Relaxed structures: P63/mmc GaSe(0001) on Fm-3m Cs2PtCl6(111)

4 cells of GaSe(0001) on 1 of Cs2PtCl6(111), with [2-1-10] along [10-1]; the film is strained by −4.5% and −4.5% in the plane and +2.6% along its normal. The learned potential PET-MAD placed the film on the substrate, for up to three pairs of terminations. DFT then relaxed up to 6 Å on each side of the interface, with the rest of the substrate held and the rest of the film rigid, and the same atoms of each slab alone.

The interface (24 Cl, 8 Cs, 24 Ga, 4 Pt and 24 Se atoms), relaxed in r2SCAN+rVV10:
84
Lattice="7.1792 0 0 -3.5896 6.2174 0 0 0 60.48" pbc="T T F"
Cl 1.66 0.959 7.824
Cl 5.527 0.957 7.828
Cs 0.005 4.144 7.765
Cl 3.59 4.309 7.825
Pt 0.004 0.002 9.174
Cl 0.001 1.907 10.534
Cl -1.935 5.267 10.535
Cl 1.942 5.265 10.532
Cs 3.595 2.077 10.678
Cs 0 0 13.612
Cl 3.59 0.163 13.727
Cl 1.936 3.027 13.727
Cl 5.243 3.027 13.727
Pt 3.59 2.072 15.078
Cl 1.936 1.118 16.428
Cl 5.243 1.118 16.428
Cl 3.59 3.982 16.428
Cs 0 4.145 16.543
Cs 3.59 2.072 19.474
Cl 0 2.235 19.589
Cl -1.654 5.1 19.589
Cl 1.654 5.1 19.589
Pt 0 4.145 20.939
Cl -1.654 3.19 22.29
Cl 1.654 3.19 22.29
Cl 0 6.054 22.29
Cs 0 0 22.405
Cs -0.003 4.15 25.348
Cl 5.522 0.962 25.449
Cl 1.649 0.961 25.45
Cl 3.585 4.318 25.451
Pt -0.005 0.009 26.811
Cs 3.585 2.083 28.145
Cl -0.006 1.919 28.155
Cl -1.942 5.273 28.157
Cl 1.931 5.274 28.156
Se 0.003 0.022 31.367
Se 3.593 0.017 31.396
Se -1.788 3.133 31.395
Se 1.794 3.133 31.396
Ga 0.003 2.075 32.618
Ga 3.593 2.094 32.628
Ga -1.808 5.213 32.621
Ga 1.815 5.213 32.621
Ga 0.003 2.093 35.042
Ga 3.593 2.093 35.048
Ga -1.791 5.201 35.044
Ga 1.798 5.201 35.044
Se 0.003 0.02 36.279
Se 3.593 0.02 36.279
Se -1.791 3.129 36.279
Se 1.798 3.129 36.279
Se 0.006 2.103 39.601
Se 3.595 2.103 39.601
Se -1.789 5.212 39.601
Se 1.8 5.212 39.601
Ga 0.006 0.03 40.835
Ga 3.596 0.03 40.835
Ga -1.789 3.139 40.835
Ga 1.801 3.139 40.835
Ga 0.007 0.022 43.261
Ga 3.596 0.022 43.261
Ga -1.788 3.131 43.261
Ga 1.802 3.131 43.261
Se 0.006 2.094 44.495
Se 3.596 2.094 44.495
Se -1.788 5.203 44.495
Se 1.801 5.203 44.495
Se 0.007 0.027 47.818
Se 3.597 0.027 47.818
Se -1.788 3.136 47.818
Se 1.802 3.136 47.818
Ga 0.008 2.099 49.054
Ga 3.598 2.099 49.054
Ga -1.786 5.208 49.054
Ga 1.803 5.208 49.054
Ga 0.004 2.101 51.485
Ga 3.594 2.101 51.485
Ga -1.791 5.21 51.485
Ga 1.799 5.21 51.485
Se 0.005 0.03 52.721
Se 3.595 0.03 52.721
Se -1.79 3.138 52.721
Se 1.8 3.138 52.721

The slab of Fm-3m Cs2PtCl6(111) alone (24 Cl, 8 Cs and 4 Pt atoms), relaxed in r2SCAN+rVV10:
36
Lattice="7.1792 0 0 -3.5896 6.2174 0 0 0 33.6" pbc="T T F"
Cl 1.66 0.959 6.619
Cl 5.527 0.957 6.622
Cs 0.005 4.144 6.559
Cl 3.59 4.309 6.62
Pt 0.004 0.002 7.968
Cl 0.001 1.907 9.328
Cl -1.935 5.267 9.329
Cl 1.942 5.265 9.326
Cs 3.595 2.077 9.473
Cs 0 0 12.407
Cl 3.59 0.163 12.522
Cl 1.936 3.027 12.522
Cl 5.243 3.027 12.522
Pt 3.59 2.072 13.872
Cl 1.936 1.118 15.223
Cl 5.243 1.118 15.223
Cl 3.59 3.982 15.223
Cs 0 4.145 15.338
Cs 3.59 2.072 18.269
Cl 0 2.235 18.384
Cl -1.654 5.1 18.384
Cl 1.654 5.1 18.384
Pt 0 4.145 19.734
Cl -1.654 3.19 21.084
Cl 1.654 3.19 21.084
Cl 0 6.054 21.084
Cs 0 0 21.199
Cs -0.007 4.142 24.129
Cl 1.637 0.954 24.29
Cl 5.513 0.954 24.283
Cl 3.574 4.312 24.285
Pt 7.161 0 25.647
Cl -0.021 1.912 26.992
Cs 3.567 2.075 27.041
Cl -1.956 5.264 26.999
Cl 1.914 5.26 26.989

The strained slab of P63/mmc GaSe(0001) alone (24 Ga and 24 Se atoms), relaxed in r2SCAN+rVV10:
48
Lattice="7.1792 0 0 -3.5896 6.2174 0 0 0 34.56" pbc="T T F"
Se 0.003 0.02 6.607
Se 3.594 0.019 6.608
Se -1.792 3.128 6.609
Se 1.798 3.128 6.608
Ga 0.002 2.091 7.844
Ga 3.593 2.091 7.843
Ga -1.792 5.201 7.842
Ga 1.798 5.2 7.843
Ga 0.006 2.09 10.275
Ga 3.595 2.09 10.274
Ga -1.789 5.199 10.275
Ga 1.8 5.198 10.274
Se 0.005 0.018 11.51
Se 3.595 0.018 11.51
Se -1.79 3.127 11.51
Se 1.8 3.127 11.51
Se 0.007 2.1 14.833
Se 3.597 2.1 14.833
Se -1.788 5.209 14.833
Se 1.802 5.209 14.833
Ga 0.008 0.028 16.067
Ga 3.598 0.028 16.067
Ga -1.787 3.136 16.067
Ga 1.803 3.136 16.067
Ga 0.008 0.02 18.493
Ga 3.598 0.02 18.493
Ga -1.786 3.128 18.493
Ga 1.803 3.128 18.493
Se 0.008 2.092 19.727
Se 3.598 2.092 19.727
Se -1.787 5.201 19.727
Se 1.803 5.201 19.727
Se 0.009 0.025 23.05
Se 3.598 0.025 23.05
Se -1.786 3.133 23.05
Se 1.804 3.133 23.05
Ga 0.01 2.097 24.285
Ga 3.599 2.097 24.285
Ga -1.785 5.206 24.285
Ga 1.805 5.206 24.285
Ga 0.006 2.099 26.717
Ga 3.595 2.099 26.717
Ga -1.789 5.208 26.717
Ga 1.8 5.208 26.717
Se 0.007 0.027 27.953
Se 3.596 0.027 27.953
Se -1.788 3.136 27.953
Se 1.801 3.136 27.953
